Relaxed structures: InHOSe

In InHOSe, a fraction x of the Se atoms was replaced by S. Every composition used one cell of 8 atoms with 2 of these sites, and the atoms and the lattice relaxed.

In2H2O2SeS (Pm), relaxed in PBEsol:
{"group": "Pm", "cell": {"a": 6.033, "b": 3.718, "c": 6.16, "beta": 110.58}, "sites": [["H", "1a", 0.7915, 0, 0.6767], ["H", "1b", 0.2115, 0.5, 0.3264], ["In", "1a", 0.2463, 0, 0.9818], ["In", "1b", 0.7549, 0.5, 0.027], ["O", "1a", 0.8583, 0, 0.8491], ["O", "1b", 0.1424, 0.5, 0.1535], ["S", "1a", 0.6698, 0, 0.2759], ["Se", "1b", 0.3252, 0.5, 0.7093]]}

InHOS (P21/m), relaxed in r2SCAN:
{"group": "P2_1/m", "cell": {"a": 6.015, "b": 3.671, "c": 6.086, "beta": 110.48}, "sites": [["H", "2e", 0.2099, 0.75, 0.3284], ["In", "2e", 0.2471, 0.25, 0.9775], ["O", "2e", 0.1421, 0.75, 0.1566], ["S", "2e", 0.3302, 0.75, 0.7238]]}

InHOS (P21/m), relaxed in PBEsol:
{"group": "P2_1/m", "cell": {"a": 5.99, "b": 3.655, "c": 6.017, "beta": 110.48}, "sites": [["H", "2e", 0.338, 0.25, 0.2102], ["In", "2e", 0.0212, 0.25, 0.7531], ["O", "2e", 0.1598, 0.25, 0.1426], ["S", "2e", 0.2789, 0.75, 0.6696]]}
